Relaxed surfaces of ZnSnAsP (I212121)

Miller indices refer to the conventional cell with roughly a = 5.8 Å, b = 5.8 Å, c = 11.7 Å. A slab's termination, or an adsorbate's site, needn't be the most stable one. Unless it was free, the lattice is the bulk crystal's, which may come from another functional.

A (001) slab (12 As, 12 P, 12 Sn and 12 Zn atoms), relaxed in r2SCAN:
48
Lattice="5.7659 0 0 0 11.4738 0 0 0 31.6158" pbc="T T F"
As 2.253 1.929 7.092
As 0.575 3.778 7.083
Sn 4.301 2.855 8.536
Sn 4.961 9.254 8.662
Zn 1.711 0.411 8.899
Zn 1.159 5.282 8.888
P 0.038 7.136 9.888
P 2.815 10.045 9.934
P 5.715 1.386 10.095
P 2.881 4.303 10.102
Zn 1.397 2.864 11.348
Zn 1.438 8.576 11.257
Sn 4.32 5.808 11.481
Sn 4.235 11.449 11.543
As 5.743 4.157 12.912
As 2.839 7.388 12.912
As 5.757 9.826 12.892
As 2.793 1.603 12.951
Zn 4.283 2.874 14.443
Sn 1.42 5.749 14.371
Sn 1.38 11.453 14.399
Zn 4.305 8.617 14.467
P 5.6 1.434 15.808
P 2.953 4.308 15.801
P 5.638 7.171 15.808
P 2.953 10.034 15.815
Zn 4.305 5.726 17.149
Sn 1.38 2.889 17.216
Sn 1.42 8.593 17.245
Zn 4.283 11.468 17.173
As 2.793 1.266 18.665
As 5.757 4.516 18.724
As 2.839 6.954 18.704
As 5.743 10.185 18.704
Sn 4.235 2.894 20.073
Sn 4.32 8.534 20.135
Zn 1.397 0.004 20.268
Zn 1.438 5.766 20.359
P 5.715 1.482 21.521
P 2.881 10.04 21.514
P 2.815 4.298 21.682
P 0.038 7.206 21.728
Zn 1.711 2.458 22.716
Zn 1.159 9.06 22.727
Sn 4.961 5.088 22.953
Sn 4.301 0.013 23.08
As 2.253 0.939 24.524
As 0.575 10.565 24.533

A (001) slab (6 As, 6 P, 6 Sn and 6 Zn atoms), relaxed in r2SCAN with the first 12 atoms held:
24
Lattice="5.7369 0 0 0 5.7659 0 0 0 30.1552" pbc="T T F"
As 1.268 0 11.458
As 4.469 2.883 11.458
Sn 2.868 4.324 12.919
Zn 0 1.441 13.003
P 4.303 0.097 14.347
P 1.434 2.786 14.347
Zn 2.868 1.441 15.692
Sn 0 4.324 15.776
As 1.601 0 17.237
As 4.136 2.883 17.237
Sn 0 1.441 18.697
Zn 2.868 4.324 18.781
Sn 0.501 0.858 7.027
Zn 2.415 4.681 7.838
P 1.288 2.822 8.538
P 4.329 5.729 8.538
Zn 5.698 4.305 9.909
Sn 2.873 1.478 9.998
P 1.485 3.021 20.109
P 4.25 5.629 20.11
Zn 5.736 4.325 21.451
Sn 2.868 1.443 21.611
As 0.738 0.507 22.962
As 4.996 2.377 22.965

A (211) slab (10 As, 10 P, 10 Sn and 10 Zn atoms), relaxed in r2SCAN with the first 15 atoms held:
40
Lattice="7.0663 0 0 0.0325 10.7899 0 0 0 26.651" pbc="T T F"
P 3.019 4.152 11.26
Sn 4.19 10.403 11.534
As 1.725 0.419 11.99
Sn 2.977 6.531 12.154
P 0.599 7.388 12.429
Zn 1.885 2.739 12.806
As 6.586 3.411 12.952
Zn 0.568 9.567 13.389
P 5.404 10.313 13.767
Sn 6.542 5.774 14.041
As 4.11 6.58 14.497
Sn 5.329 1.903 14.661
P 2.951 2.759 14.936
Zn 4.27 8.9 15.313
As 1.904 9.572 15.459
Sn 5.491 6.088 7.148
P 2.944 5.879 7.349
As 1.7 1.916 7.726
P 0.414 8.776 8.529
Zn 3.791 1.416 8.574
Zn 2.465 7.767 8.64
Sn 1.86 4.294 8.963
As 6.451 5.023 9.382
Sn 0.689 0.234 9.543
P 5.436 1.254 10.081
Zn 6.662 7.365 10.242
As 4.23 8.052 10.405
Zn 5.254 3.522 10.865
Zn 3.018 4.911 16.016
P 0.732 5.671 16.324
Sn 1.826 1.097 16.609
As 6.414 2.017 17.082
Sn 0.792 8.074 17.189
Zn 6.122 4.481 17.415
P 5.515 8.932 17.384
Zn 4.942 0.307 18.005
As 3.975 4.845 18.401
Sn 3.99 7.365 18.513
P 2.813 0.422 18.911
As 2.122 9.026 19.389

A (110) slab (6 As, 6 P, 6 Sn and 6 Zn atoms), relaxed in r2SCAN with the first 8 atoms held:
24
Lattice="7.0663 0 0 -2.385 6.6516 0 0 0 24.6338" pbc="T T F"
P 1.786 2.538 11.207
Zn 4.017 3.371 11.275
P 4.048 5.751 11.344
Sn -0.64 6.648 11.275
As 5.206 2.377 13.191
Sn 0.572 3.296 13.309
Zn 2.982 6.573 13.309
As 0.616 5.895 13.427
P 1.559 2.552 7.017
P 4.017 5.936 7.092
Zn 1.414 0.314 7.625
Sn 3.726 3.493 7.606
As 0.484 5.705 9.115
Zn 0.742 3.24 9.162
Sn 2.905 6.65 9.242
As 5.414 2.596 9.338
P 4.183 5.862 15.265
P 1.705 2.392 15.391
Sn 4.072 3.325 15.369
Zn -0.614 6.641 15.49
Sn 4.917 0.111 16.92
Zn 0.314 3.544 16.862
As 5.23 2.593 17.599
As 0.337 5.808 17.67

A (101) slab (12 As, 12 P, 12 Sn and 12 Zn atoms), relaxed in r2SCAN with the first 22 atoms held:
48
Lattice="7.0663 0 0 -2.3614 10.5284 0 0 0 29.696" pbc="T T F"
Zn 1.688 0.825 11.592
Zn 4.04 6.089 11.592
P 0.554 2.804 12.279
P 2.907 8.068 12.279
Zn 5.39 2.328 12.965
Zn 0.676 7.592 12.965
As 4.201 4.438 13.414
As -0.513 9.702 13.414
Sn 1.768 3.946 14.199
Sn 4.121 9.211 14.199
P 5.359 0.869 14.848
P 0.645 6.133 14.848
Sn 2.981 0.247 15.497
Sn 5.333 5.511 15.497
As 1.725 2.387 16.282
As 4.077 7.651 16.282
Zn 6.425 1.865 16.731
Zn 1.711 7.13 16.731
P 5.292 3.844 17.417
P 0.578 9.108 17.417
Zn 3.061 3.369 18.104
Zn -1.652 8.633 18.104
P 3.044 1.067 7.417
As 1.411 9.426 7.955
As -0.472 3.466 8.081
Zn 0.909 1.463 8.319
Zn 4.272 6.532 8.51
Sn 4.248 2.685 9.031
Sn -0.845 8.237 8.959
P 3.062 4.92 9.663
P -1.941 10.319 9.842
Sn 0.561 4.455 10.281
Sn 2.725 9.732 10.347
As -0.6 6.658 11.092
As 4.031 1.366 11.241
As 6.537 0.224 18.505
As 1.99 5.545 18.589
Sn -0.386 4.878 19.313
Sn 1.818 10.15 19.406
P 5.394 6.993 19.794
P 2.845 1.779 20.012
Sn 0.358 1.257 20.701
Sn 3.201 6.145 20.889
Zn 4.178 3.279 21.148
Zn -1.477 8.462 21.47
As -0.553 3.575 21.588
As 2.381 8.804 21.687
P 4.3 9.992 22.482

A (121) slab (10 As, 10 P, 10 Sn and 10 Zn atoms), relaxed in r2SCAN with the first 15 atoms held:
40
Lattice="7.0663 0 0 -0.0561 10.7589 0 0 0 26.6185" pbc="T T F"
As 0.616 7.424 11.295
Sn 1.745 1.15 11.533
P 6.433 0.345 11.936
Sn 0.572 4.973 12.169
As 5.206 4.078 12.406
Zn 6.345 8.874 12.772
P 4.115 8.078 13.023
Zn 5.367 1.849 13.444
As 3.001 1.266 13.81
Sn 4.073 5.751 14.047
P 1.695 4.946 14.45
Sn 2.901 9.573 14.683
As 0.469 8.679 14.921
Zn 1.664 2.716 15.286
P 6.5 1.92 15.537
As 0.529 5.689 7.221
Sn 3.177 5.655 7.183
P 6.26 9.557 7.863
As 5.161 2.804 8.374
Zn 1.265 10.012 8.505
Zn 0.242 3.791 8.757
Sn 6.43 7.229 8.972
P 4.046 6.496 9.447
Sn 5.431 0.534 9.549
As 3.002 10.224 10.026
Zn 4.138 4.189 10.141
P 1.82 3.481 10.513
Zn 2.975 7.92 10.944
Zn 0.719 6.469 16.018
As 5.377 5.902 16.386
Sn 6.396 10.415 16.663
P 3.942 9.499 17.03
Sn 5.462 3.416 17.204
As 3.071 2.502 17.387
Zn 3.607 7.162 17.47
Zn 2.502 0.256 18.041
P 1.529 6.62 18.305
Sn 1.591 4.195 18.536
As 0.3 0.39 19.081
P 6.771 2.681 19.321

A (101) slab (12 As, 12 P, 12 Sn and 12 Zn atoms), relaxed in r2SCAN with the first 24 atoms held:
48
Lattice="7.0663 0 0 -2.3614 10.5284 0 0 0 30.3827" pbc="T T F"
Zn 1.688 0.825 11.592
Zn 4.04 6.089 11.592
P 0.554 2.804 12.279
P 2.907 8.068 12.279
Zn 5.39 2.328 12.965
Zn 0.676 7.592 12.965
As 4.201 4.438 13.414
As -0.513 9.702 13.414
Sn 1.768 3.946 14.199
Sn 4.121 9.211 14.199
P 5.359 0.869 14.848
P 0.645 6.133 14.848
Sn 2.981 0.247 15.497
Sn 5.333 5.511 15.497
As 1.725 2.387 16.282
As 4.077 7.651 16.282
Zn 6.425 1.865 16.731
Zn 1.711 7.13 16.731
P 5.292 3.844 17.417
P 0.578 9.108 17.417
Zn 3.061 3.369 18.104
Zn -1.652 8.633 18.104
As 6.586 0.215 18.553
As 1.872 5.479 18.553
P 3.12 1.206 7.456
As 1.565 9.622 7.95
As -0.43 3.483 8.111
Zn 0.957 1.519 8.286
Sn 4.249 2.878 9.105
Sn -0.323 8.462 9.406
P 3.087 5.113 9.588
P -1.883 10.339 9.783
Sn 0.775 4.394 10.251
Sn 2.808 9.784 10.409
As -0.593 6.526 11.082
As 4.041 1.402 11.234
Sn -0.52 4.978 19.344
Sn 1.815 10.148 19.358
P 2.951 1.824 19.949
P 5.309 7.118 19.933
Sn 0.546 1.338 20.717
Sn 3.102 6.053 20.82
Zn 4.28 3.232 21.165
As 1.72 8.381 21.395
Zn -0.764 8.515 21.499
As -0.487 3.619 21.609
Zn 3.515 9.513 22.349
P -1.532 10.338 22.726

A (011) slab (12 As, 12 P, 12 Sn and 12 Zn atoms), relaxed in r2SCAN with the first 24 atoms held:
48
Lattice="7.0663 0 0 2.4086 10.486 0 0 0 30.3587" pbc="T T F"
Zn 1.7 3.894 11.699
Zn 6.437 9.137 11.699
As 5.365 0.631 12.299
As 3.036 5.874 12.299
Zn 0.665 0.295 12.9
Zn 5.402 5.538 12.9
P 1.731 2.338 13.502
P 6.468 7.581 13.502
Sn 4.109 1.825 14.241
Sn 1.78 7.068 14.241
As 5.242 4.08 14.879
As 2.913 9.323 14.879
Sn 7.674 3.409 15.517
Sn 5.345 8.652 15.517
P 4.151 0.274 16.256
P 1.822 5.517 16.256
Zn 4.052 4.939 16.859
Zn 8.789 10.182 16.859
As 0.651 1.676 17.459
As 5.389 6.919 17.459
Zn 3.017 1.34 18.059
Zn 7.755 6.583 18.059
P 4.083 3.383 18.662
P 8.82 8.626 18.662
As 5.03 9.434 7.367
P 4.367 7.312 8.158
Zn 7.249 10.038 8.206
P 6.299 1.363 8.263
Sn 1.573 0.712 9.118
As 2.713 3.069 9.535
Sn 6.289 6.267 9.451
As 7.801 8.271 9.765
Sn 5.107 2.327 10.272
Sn 3.154 7.677 10.43
P 6.468 4.394 11.085
P 4.238 9.773 11.202
Sn 6.423 2.899 19.387
Sn 4.102 8.041 19.408
As 7.713 5.081 20.021
As 5.398 10.282 20.023
Sn 7.864 9.736 20.784
Sn 2.925 3.951 20.877
Zn 1.59 1.247 21.27
P 4.188 6.286 21.345
P 6.403 1.515 21.527
Zn 6.551 6.46 21.641
Zn 2.486 7.293 22.405
As 7.536 8.265 22.948
